Relaxed structures: I4/mmm Gd2BiO2(101) on Pm-3m ScAl3(110)

5 cells of Gd2BiO2(101) on 6 of ScAl3(110), with [15-1] along [2-21]; the film is strained by +3.0% and +0.5% in the plane and −1.0% along its normal. The learned potential PET-MAD placed the film on the substrate, for up to three pairs of terminations. DFT then relaxed up to 6 Å on each side of the interface, with the rest of the substrate held and the rest of the film rigid, and the same atoms of each slab alone.

The strained slab of I4/mmm Gd2BiO2(101) alone (20 Bi, 40 Gd and 40 O atoms), relaxed in r2SCAN+rVV10:
100
Lattice="4.0794 11.5384 0 -12.2383 0 0 0 0 26.88" pbc="T T F"
Bi -3.809 0.109 6.817
Bi -0.543 2.418 6.817
Bi -9.522 4.722 6.818
Bi -6.259 7.03 6.817
Bi -2.995 9.339 6.817
O -7.443 1.786 7.02
O -4.18 4.094 7.02
O -0.917 6.403 7.021
O 2.346 8.71 7.02
O -6.628 11.016 7.02
Gd -9.608 1.385 7.263
Gd -6.345 3.694 7.263
Gd -3.082 6.003 7.264
Gd 0.181 8.311 7.265
Gd 3.445 10.617 7.264
Gd -6.576 0.559 8.618
Gd -3.312 2.867 8.618
Gd -0.05 5.176 8.618
Gd -9.024 7.483 8.618
Gd -5.761 9.79 8.618
O -8.817 0.267 8.962
O -5.554 2.575 8.963
O -2.291 4.883 8.963
O 0.973 7.191 8.963
O -8.002 9.498 8.963
Bi -0.067 1.745 9.796
Bi -9.044 4.05 9.796
Bi -5.781 6.358 9.795
Bi -2.517 8.667 9.794
Bi 0.748 10.975 9.795
O -6.891 1.004 10.833
O -3.627 3.312 10.833
O -0.364 5.62 10.833
O -9.339 7.928 10.833
O -6.075 10.235 10.833
Gd -9.121 0.699 11.114
Gd -5.858 3.006 11.114
Gd -2.594 5.314 11.115
Gd 0.669 7.622 11.115
Gd -8.306 9.93 11.114
Gd -2.658 1.972 12.317
Gd 0.606 4.28 12.317
Gd -8.369 6.587 12.317
Gd -5.105 8.895 12.317
Gd -1.842 11.203 12.317
O -4.888 1.623 12.639
O -1.624 3.931 12.639
O 1.639 6.238 12.639
O -7.336 8.546 12.639
O -4.072 10.854 12.639
Bi -11.694 0.847 13.569
Bi -8.43 3.154 13.569
Bi -5.167 5.462 13.569
Bi -1.903 7.77 13.569
Bi 1.361 10.077 13.569
O -6.253 0.073 14.492
O -2.989 2.38 14.492
O 0.274 4.688 14.492
O -8.7 6.996 14.492
O -5.437 9.303 14.492
Gd -5.219 2.031 14.813
Gd -1.955 4.338 14.813
Gd 1.308 6.646 14.813
Gd -7.666 8.954 14.813
Gd -4.403 11.261 14.813
Gd -1.998 0.971 15.858
Gd -10.973 3.278 15.858
Gd -7.71 5.586 15.858
Gd -4.446 7.894 15.858
Gd -1.183 10.201 15.858
O -4.208 0.629 16.26
O -0.945 2.937 16.26
O -9.919 5.244 16.26
O -6.656 7.552 16.26
O -3.392 9.86 16.26
Bi -7.71 2.081 17.492
Bi -4.447 4.389 17.492
Bi -1.183 6.697 17.492
Bi 2.08 9.004 17.492
Bi -6.895 11.312 17.492
O -2.307 1.396 18.091
O 0.957 3.704 18.091
O -8.018 6.012 18.091
O -4.754 8.319 18.091
O -1.491 10.627 18.091
Gd -4.495 1.029 18.367
Gd -1.232 3.337 18.367
Gd -10.206 5.645 18.367
Gd -6.943 7.952 18.367
Gd -3.679 10.26 18.367
Gd -1.401 0.13 19.493
Gd -10.376 2.438 19.493
Gd -7.113 4.745 19.493
Gd -3.849 7.053 19.493
Gd -0.586 9.361 19.493
O -0.287 2.004 19.928
O -9.262 4.312 19.928
O -5.998 6.619 19.928
O -2.735 8.927 19.928
O 0.529 11.235 19.928

The interface (72 Al, 20 Bi, 40 Gd, 40 O and 24 Sc atoms), relaxed in r2SCAN+rVV10:
196
Lattice="4.0794 11.5384 0 -12.2383 0 0 0 0 38.4" pbc="T T F"
Al -10.198 1.375 6.606
Al -6.119 1.375 6.606
Al -2.039 1.375 6.606
Al -10.2 4.391 6.606
Al -6.12 4.391 6.606
Al -2.041 4.391 6.606
Al -6.119 7.144 6.606
Al -2.039 7.144 6.606
Al 2.04 7.144 6.606
Al -6.12 10.16 6.606
Al -2.041 10.16 6.606
Al 2.039 10.16 6.606
Al -8.164 -0.001 7.799
Al -4.084 -0.001 7.799
Al -0.005 -0.001 7.799
Al -8.164 5.769 7.799
Al -4.084 5.769 7.799
Al -0.005 5.769 7.799
Sc -8.161 2.884 8.029
Sc -4.081 2.884 8.029
Sc -0.002 2.884 8.029
Sc -8.161 8.653 8.029
Sc -4.081 8.653 8.029
Sc -0.002 8.653 8.029
Al -10.2 1.429 9.418
Al -6.12 1.429 9.418
Al -2.041 1.429 9.418
Al -10.199 4.341 9.418
Al -6.119 4.341 9.418
Al -2.04 4.341 9.418
Al -6.12 7.198 9.418
Al -2.041 7.198 9.418
Al 2.039 7.198 9.418
Al -6.119 10.11 9.418
Al -2.04 10.11 9.418
Al 2.04 10.11 9.418
Sc -8.161 0.001 10.87
Sc -4.081 0.001 10.87
Sc -0.002 0.001 10.87
Al -8.16 2.884 10.883
Al -4.081 2.884 10.883
Al -0.001 2.884 10.883
Sc -8.161 5.77 10.87
Sc -4.081 5.77 10.87
Sc -0.002 5.77 10.87
Al -8.16 8.653 10.883
Al -4.081 8.653 10.883
Al -0.001 8.653 10.883
Al -10.178 1.416 12.336
Al -2.048 1.421 12.335
Al -2.046 4.346 12.335
Al -10.193 4.358 12.327
Al -6.132 7.183 12.341
Al -6.123 10.119 12.343
Al -6.11 1.423 12.369
Al -6.117 4.343 12.352
Al -2.024 7.198 12.355
Al 2.009 7.203 12.354
Al -2.026 10.131 12.371
Al 2.026 10.114 12.353
Sc 0.021 2.898 13.615
Sc -4.088 8.64 13.645
Sc -8.138 2.907 13.717
Sc -4.077 2.868 13.737
Sc -8.175 8.64 13.683
Al -4.066 0.003 13.84
Al -8.191 5.782 13.778
Al -4.09 5.752 13.821
Al -0.018 5.784 13.807
Sc -0.019 8.691 13.766
Al -8.139 11.533 13.778
Al -4.05 11.528 13.83
Al -10.164 1.417 15.162
Al -1.928 1.44 15.176
Al -2 4.278 15.248
Al -10.252 4.363 15.232
Al -6.16 10.112 15.216
Al 2.09 10.103 15.234
Al -6.174 7.191 15.268
Al 1.928 7.231 15.253
Al -2.028 7.251 15.254
Al -6.121 1.416 15.352
Al -6.138 4.346 15.375
Al -2.037 10.144 15.387
Al 0.169 2.797 16.336
Al -4.185 8.662 16.349
Al -4.025 2.946 16.52
Al -8.203 8.686 16.531
Al -8.175 2.917 16.57
Sc -8.388 5.848 16.723
Sc -3.951 5.814 16.75
Al -0.005 8.662 16.691
Sc -3.727 0.066 16.838
Sc -12.189 0.012 16.891
Sc -8.307 0.062 16.957
Sc -0.204 5.657 16.962
O -3.792 1.979 18.072
Gd -1.667 2.796 18.637
Gd -5.951 1.641 18.663
O -8.839 6.073 18.669
Gd -10.196 4.156 18.81
O -0.261 4.708 18.788
Gd -6.479 7.131 18.786
O -3.316 11.529 18.844
O -5.626 9.023 19.124
Gd -3.403 9.242 19.064
Bi -0.07 8.738 19.545
Bi 2.668 10.913 19.618
Bi -10.915 1.139 19.716
Bi -3.692 6.006 19.829
Bi -7.254 3.737 20.396
O -5.208 1.015 20.749
O 1.578 5.202 20.716
Gd -9.521 7.108 20.712
O -7.36 7.607 20.738
O -1.895 3.164 20.79
Gd -0.665 5.13 21.01
O -4.106 9.97 21.021
Gd -6.357 9.644 21.075
Gd -7.435 0.471 21.317
Gd -4.128 2.986 21.392
Gd -0.045 11.078 22.192
Gd -0.851 1.769 22.259
Gd -9.771 3.978 22.375
Gd -6.49 6.279 22.357
Gd -3.179 8.538 22.426
O -3.088 1.482 22.607
O 0.199 3.744 22.58
O -8.754 6.023 22.577
O -5.43 8.265 22.637
O -2.181 10.648 22.628
Bi 0.13 7.643 23.573
Bi -9.922 0.529 23.75
Bi 3.154 9.763 23.678
Bi -6.552 2.898 23.823
Bi -3.161 5.274 23.808
O -1.133 2.199 24.478
O -10.107 4.506 24.478
O -6.844 6.814 24.478
O -3.58 9.121 24.478
O -0.317 11.429 24.478
Gd -3.362 1.849 24.799
Gd -0.099 4.157 24.799
Gd -9.073 6.464 24.799
Gd -5.81 8.772 24.799
Gd -2.546 11.08 24.799
Gd -0.179 0.91 25.999
Gd -9.154 3.218 25.999
Gd -5.89 5.526 25.999
Gd -2.627 7.833 25.999
Gd 0.637 10.141 25.999
O -2.409 0.561 26.32
O 0.854 2.869 26.32
O -8.121 5.177 26.32
O -4.857 7.484 26.32
O -1.593 9.792 26.32
Bi -5.952 2.093 27.25
Bi -2.688 4.4 27.25
Bi 0.575 6.708 27.25
Bi -8.399 9.016 27.25
Bi -5.136 11.323 27.25
O -0.515 1.35 28.171
O -9.49 3.658 28.171
O -6.226 5.966 28.171
O -2.962 8.273 28.171
O 0.301 10.581 28.171
Gd -2.779 1.096 28.377
Gd 0.484 3.404 28.377
Gd -8.49 5.711 28.377
Gd -5.227 8.019 28.377
Gd -1.963 10.326 28.377
Gd -11.92 0.173 29.849
Gd -8.656 2.48 29.849
Gd -5.393 4.788 29.849
Gd -2.129 7.096 29.849
Gd 1.134 9.403 29.849
O -10.865 2.143 29.997
O -7.601 4.45 29.997
O -4.338 6.758 29.997
O -1.074 9.066 29.997
O 2.19 11.373 29.997
Bi -5.491 1.455 30.584
Bi -2.228 3.763 30.584
Bi 1.036 6.071 30.584
Bi -7.939 8.378 30.584
Bi -4.676 10.686 30.584
Gd -2.408 0.57 31.874
O -0.261 0.99 31.931
Gd 0.856 2.878 31.874
O -9.236 3.298 31.931
Gd -8.119 5.186 31.874
O -5.973 5.606 31.931
Gd -4.855 7.493 31.874
O -2.709 7.913 31.931
Gd -1.592 9.801 31.874
O 0.554 10.221 31.931

The strained slab of I4/mmm Gd2BiO2(101) alone (20 Bi, 40 Gd and 40 O atoms), relaxed in r2SCAN+rVV10:
100
Lattice="4.0794 11.5384 0 -12.2383 0 0 0 0 26.88" pbc="T T F"
O -3.328 1.836 6.833
Gd -1.14 2.196 6.846
O -0.058 4.132 6.83
Gd -10.111 4.504 6.844
O -9.041 6.449 6.831
Gd -6.857 6.818 6.847
O -5.787 8.759 6.833
Gd -3.604 9.141 6.845
O -2.512 11.071 6.831
Gd -0.327 11.44 6.847
Bi -10.313 1.341 8.015
Bi -7.064 3.642 8.023
Bi -3.772 5.968 8.014
Bi -0.55 8.249 8.022
Bi 2.733 10.569 8.024
O -4.907 0.609 8.786
O -1.642 2.909 8.787
O 1.623 5.217 8.786
O -7.356 7.524 8.787
O -4.102 9.848 8.786
Gd -7.142 0.31 8.902
Gd -3.873 2.609 8.908
Gd -0.606 4.907 8.901
Gd -9.588 7.218 8.905
Gd -6.333 9.533 8.906
Gd -0.737 1.628 10.406
Gd -9.71 3.934 10.403
Gd -6.449 6.246 10.406
Gd -3.192 8.563 10.4
Gd 0.072 10.863 10.404
O -3.011 1.386 10.632
O 0.256 3.689 10.635
O -8.722 6.001 10.633
O -5.464 8.309 10.631
O -2.199 10.624 10.632
Bi 0.035 7.478 11.849
Bi -9.762 0.54 11.872
Bi -6.487 2.858 11.871
Bi -3.22 5.174 11.855
Bi 3.294 9.775 11.867
O -1.118 2.181 12.516
O -10.093 4.489 12.516
O -6.829 6.796 12.516
O -3.566 9.104 12.516
O -0.302 11.412 12.516
Gd -3.348 1.831 12.838
Gd -0.084 4.139 12.838
Gd -9.059 6.447 12.838
Gd -5.795 8.754 12.838
Gd -2.532 11.062 12.838
Gd -0.164 0.893 14.037
Gd -9.139 3.2 14.037
Gd -5.876 5.508 14.037
Gd -2.612 7.816 14.037
Gd 0.652 10.123 14.037
O -2.394 0.544 14.358
O 0.869 2.851 14.358
O -8.106 5.159 14.358
O -4.842 7.467 14.358
O -1.579 9.774 14.358
Bi -5.937 2.075 15.288
Bi -2.673 4.383 15.288
Bi 0.59 6.69 15.288
Bi -8.384 8.998 15.288
Bi -5.121 11.306 15.288
O -0.5 1.333 16.209
O -9.475 3.64 16.209
O -6.211 5.948 16.209
O -2.948 8.256 16.209
O 0.316 10.563 16.209
Gd -2.764 1.078 16.415
Gd 0.499 3.386 16.415
Gd -8.476 5.694 16.415
Gd -5.212 8.001 16.415
Gd -1.948 10.309 16.415
Gd -11.905 0.155 17.887
Gd -8.642 2.463 17.887
Gd -5.378 4.77 17.887
Gd -2.115 7.078 17.887
Gd 1.149 9.386 17.887
O -10.85 2.125 18.035
O -7.586 4.433 18.035
O -4.323 6.74 18.035
O -1.059 9.048 18.035
O 2.204 11.356 18.035
Bi -5.477 1.438 18.622
Bi -2.213 3.745 18.622
Bi 1.051 6.053 18.622
Bi -7.924 8.361 18.622
Bi -4.661 10.668 18.622
Gd -2.393 0.553 19.912
Gd 0.871 2.86 19.912
Gd -8.104 5.168 19.912
Gd -4.84 7.476 19.912
Gd -1.577 9.783 19.912
O -0.247 0.973 19.97
O -9.221 3.28 19.97
O -5.958 5.588 19.97
O -2.694 7.896 19.97
O 0.569 10.203 19.97

The interface (72 Al, 20 Bi, 40 Gd, 40 O and 24 Sc atoms), relaxed in r2SCAN+rVV10:
196
Lattice="4.0794 11.5384 0 -12.2383 0 0 0 0 38.4" pbc="T T F"
Al -10.198 1.375 6.71
Al -6.119 1.375 6.71
Al -2.039 1.375 6.71
Al -10.2 4.391 6.709
Al -6.12 4.391 6.709
Al -2.041 4.391 6.709
Al -6.119 7.144 6.71
Al -2.039 7.144 6.71
Al 2.04 7.144 6.71
Al -6.12 10.16 6.709
Al -2.041 10.16 6.709
Al 2.039 10.16 6.709
Al -8.164 -0.001 7.902
Al -4.084 -0.001 7.902
Al -0.005 -0.001 7.902
Al -8.164 5.769 7.902
Al -4.084 5.769 7.902
Al -0.005 5.769 7.902
Sc -8.161 2.884 8.133
Sc -4.081 2.884 8.133
Sc -0.002 2.884 8.133
Sc -8.161 8.653 8.133
Sc -4.081 8.653 8.133
Sc -0.002 8.653 8.133
Al -10.2 1.429 9.522
Al -6.12 1.429 9.522
Al -2.041 1.429 9.522
Al -10.199 4.341 9.522
Al -6.119 4.341 9.522
Al -2.04 4.341 9.522
Al -6.12 7.198 9.522
Al -2.041 7.198 9.522
Al 2.039 7.198 9.522
Al -6.119 10.11 9.522
Al -2.04 10.11 9.522
Al 2.04 10.11 9.522
Sc -8.161 0.001 10.974
Sc -4.081 0.001 10.974
Sc -0.002 0.001 10.974
Al -8.16 2.884 10.987
Al -4.081 2.884 10.987
Al -0.001 2.884 10.987
Sc -8.161 5.77 10.974
Sc -4.081 5.77 10.974
Sc -0.002 5.77 10.974
Al -8.16 8.653 10.987
Al -4.081 8.653 10.987
Al -0.001 8.653 10.987
Al -10.204 1.419 12.438
Al -6.096 1.439 12.448
Al -6.117 4.331 12.428
Al -6.13 7.208 12.447
Al -2.056 7.183 12.442
Al 2.042 7.209 12.424
Al -6.11 10.102 12.444
Al -2.044 10.121 12.439
Al 2.053 10.108 12.448
Al -2.036 1.414 12.477
Al -2.047 4.316 12.453
Al -10.221 4.362 12.458
Sc -8.18 2.881 13.772
Al -4.127 5.766 13.843
Sc -4.05 8.634 13.815
Sc -0.027 8.66 13.766
Al -4.065 0.027 13.926
Sc -4.046 2.9 13.917
Sc -0.004 2.853 13.862
Al -8.174 5.791 13.894
Al -0.057 5.769 13.887
Sc -8.171 8.661 13.901
Al -8.127 11.503 13.908
Al -4.037 11.536 13.87
Al 1.972 7.123 15.217
Al -10.153 1.425 15.324
Al -6.243 4.286 15.294
Al -10.285 4.384 15.294
Al -6.137 7.242 15.317
Al -5.958 10.086 15.262
Al -2.062 10.095 15.337
Al -6.067 1.507 15.359
Al -2.009 4.317 15.381
Al -2.142 7.191 15.406
Al 2.057 10.15 15.357
Al -1.925 1.381 15.477
Al -0.058 8.695 16.497
Al -8.448 3.027 16.552
Sc -4.327 5.579 16.637
Sc -7.981 0.131 16.84
Sc -8.149 5.81 16.84
Sc -7.83 11.369 16.809
Al -3.836 2.79 16.878
Al 0.068 2.868 16.855
Sc -0.103 5.827 16.887
Al -4.163 8.572 16.86
Sc -0.013 11.523 16.856
Al 2.836 8.448 17.327
O -4.095 4.039 18.259
O -7.565 1.022 18.611
Gd -6.344 3.067 18.69
O -7.095 11.118 18.701
O -0.751 6.15 18.788
O 2.143 8.73 18.985
Gd -9.885 1.38 19.221
Gd -2.926 5.938 19.225
Gd -0.041 8.262 19.467
Gd 3.063 10.734 19.594
Gd -5.879 9.501 20.19
Gd -3.241 2.447 20.268
Gd -6.611 -0.001 20.356
O -5.463 2.032 20.447
Gd 0.115 4.73 20.36
Gd -9.043 7.241 20.375
O -2.168 4.412 20.553
O -4.836 11.413 20.586
Bi -6.056 5.921 20.662
O 1.028 6.788 20.702
O -8.035 9.252 20.684
Bi -8.705 3.975 20.984
Bi -2.818 8.24 21.32
Bi 0.544 10.741 21.43
Bi 0.052 1.605 21.476
O -6.898 0.559 22.448
O -3.578 2.871 22.402
O -6.029 9.75 22.433
O -0.295 5.183 22.481
O -9.29 7.542 22.537
Gd -5.794 2.512 22.747
Gd -2.503 4.846 22.836
Gd -9.124 0.212 22.851
Gd 0.718 7.19 22.921
Gd -8.241 9.526 22.943
Gd -2.582 1.48 23.972
Gd 0.681 3.787 23.972
Gd -8.293 6.095 23.972
Gd -5.03 8.403 23.972
Gd -1.766 10.71 23.972
O -4.812 1.131 24.294
O -1.549 3.438 24.294
O 1.715 5.746 24.294
O -7.26 8.053 24.294
O -3.997 10.361 24.294
Bi -11.618 0.354 25.223
Bi -8.355 2.662 25.223
Bi -5.091 4.97 25.223
Bi -1.827 7.277 25.223
Bi 1.436 9.585 25.223
O -2.914 1.888 26.146
O 0.35 4.196 26.146
O -8.625 6.503 26.146
O -5.361 8.811 26.146
O -2.098 11.118 26.146
Gd -5.143 1.538 26.468
Gd -1.88 3.846 26.468
Gd 1.384 6.154 26.468
Gd -7.591 8.461 26.468
Gd -4.327 10.769 26.468
Gd -1.962 0.529 27.609
Gd -10.937 2.836 27.609
Gd -7.674 5.144 27.609
Gd -4.41 7.452 27.609
Gd -1.147 9.759 27.609
O -4.175 0.197 27.93
O -0.911 2.505 27.93
O -9.886 4.812 27.93
O -6.622 7.12 27.93
O -3.359 9.428 27.93
Bi -7.746 1.779 28.854
Bi -4.482 4.086 28.854
Bi -1.219 6.394 28.854
Bi 2.045 8.702 28.854
Bi -6.93 11.009 28.854
O -2.255 0.938 29.767
O 1.009 3.246 29.767
O -7.966 5.554 29.767
O -4.702 7.861 29.767
O -1.439 10.169 29.767
Gd -4.467 0.605 30.114
Gd -1.203 2.912 30.114
Gd -10.178 5.22 30.114
Gd -6.915 7.528 30.114
Gd -3.651 9.835 30.114
Gd -10.414 2.094 31.389
Gd -7.15 4.402 31.389
Gd -3.887 6.71 31.389
Gd -0.623 9.017 31.389
Gd 2.64 11.325 31.389
O -0.33 1.68 31.661
O -9.305 3.988 31.661
O -6.042 6.295 31.661
O -2.778 8.603 31.661
O 0.485 10.911 31.661
Bi -7.269 1.094 31.817
Bi -4.005 3.401 31.817
Bi -0.741 5.709 31.817
Bi 2.522 8.017 31.817
Bi -6.453 10.324 31.817

The strained slab of I4/mmm Gd2BiO2(101) alone (20 Bi, 40 Gd and 40 O atoms), relaxed in r2SCAN+rVV10:
100
Lattice="4.0794 11.5384 0 -12.2383 0 0 0 0 26.88" pbc="T T F"
O -7.414 1.37 6.856
O -4.185 3.754 6.879
O -1.024 6.183 6.909
O 2.231 8.508 6.913
O -6.668 10.687 6.885
Gd -9.594 1.016 7.267
Gd -6.334 3.295 7.255
Gd -3.166 5.726 7.349
Gd 0.052 8.121 7.397
Gd 3.371 10.383 7.365
Gd -6.505 0.082 8.506
Gd -3.246 2.453 8.499
Gd -0.058 4.853 8.49
Gd -9.071 7.154 8.489
Gd -5.752 9.36 8.497
O -5.466 2.087 8.769
O -2.257 4.471 8.797
O 0.966 6.831 8.808
O -7.979 9.099 8.801
O -4.663 11.324 8.773
Bi -9.075 3.811 9.118
Bi 0.125 1.649 9.201
Bi -6.103 5.9 9.185
Bi -2.708 8.3 9.286
Bi 0.773 10.762 9.302
O -6.844 0.567 10.621
O -3.572 2.89 10.625
O -0.324 5.213 10.64
O -9.317 7.513 10.642
O -6.046 9.797 10.628
Gd -9.07 0.244 11.014
Gd -5.795 2.557 11.009
Gd -2.539 4.886 11.046
Gd 0.704 7.205 11.064
Gd -8.271 9.493 11.051
Gd -2.569 1.478 12.108
Gd 0.694 3.786 12.108
Gd -8.28 6.094 12.108
Gd -5.017 8.402 12.108
Gd -1.753 10.709 12.108
O -4.8 1.129 12.429
O -1.536 3.437 12.429
O 1.728 5.745 12.429
O -7.247 8.052 12.429
O -3.984 10.36 12.429
Bi -11.605 0.353 13.359
Bi -8.342 2.661 13.359
Bi -5.078 4.968 13.359
Bi -1.815 7.276 13.359
Bi 1.449 9.584 13.359
O -2.901 1.887 14.282
O 0.363 4.194 14.282
O -8.612 6.502 14.282
O -5.348 8.81 14.282
O -2.085 11.117 14.282
Gd -5.13 1.537 14.603
Gd -1.867 3.845 14.603
Gd 1.397 6.152 14.603
Gd -7.578 8.46 14.603
Gd -4.314 10.768 14.603
Gd -1.95 0.528 15.745
Gd -10.924 2.835 15.745
Gd -7.661 5.143 15.745
Gd -4.397 7.451 15.745
Gd -1.134 9.758 15.745
O -4.162 0.196 16.065
O -0.898 2.503 16.065
O -9.873 4.811 16.065
O -6.61 7.119 16.065
O -3.346 9.427 16.065
Bi -7.733 1.778 16.99
Bi -4.469 4.085 16.99
Bi -1.206 6.393 16.99
Bi 2.058 8.701 16.99
Bi -6.917 11.008 16.99
O -2.242 0.937 17.902
O 1.022 3.245 17.902
O -7.953 5.553 17.902
O -4.689 7.86 17.902
O -1.426 10.168 17.902
Gd -4.454 0.604 18.25
Gd -1.19 2.911 18.25
Gd -10.165 5.219 18.25
Gd -6.902 7.527 18.25
Gd -3.638 9.834 18.25
Gd -10.401 2.093 19.525
Gd -7.137 4.401 19.525
Gd -3.874 6.709 19.525
Gd -0.61 9.016 19.525
Gd 2.653 11.324 19.525
O -0.317 1.679 19.797
O -9.292 3.986 19.797
O -6.029 6.294 19.797
O -2.765 8.602 19.797
O 0.498 10.909 19.797
Bi -7.256 1.093 19.953
Bi -3.992 3.4 19.953
Bi -0.729 5.708 19.953
Bi 2.535 8.016 19.953
Bi -6.44 10.323 19.953
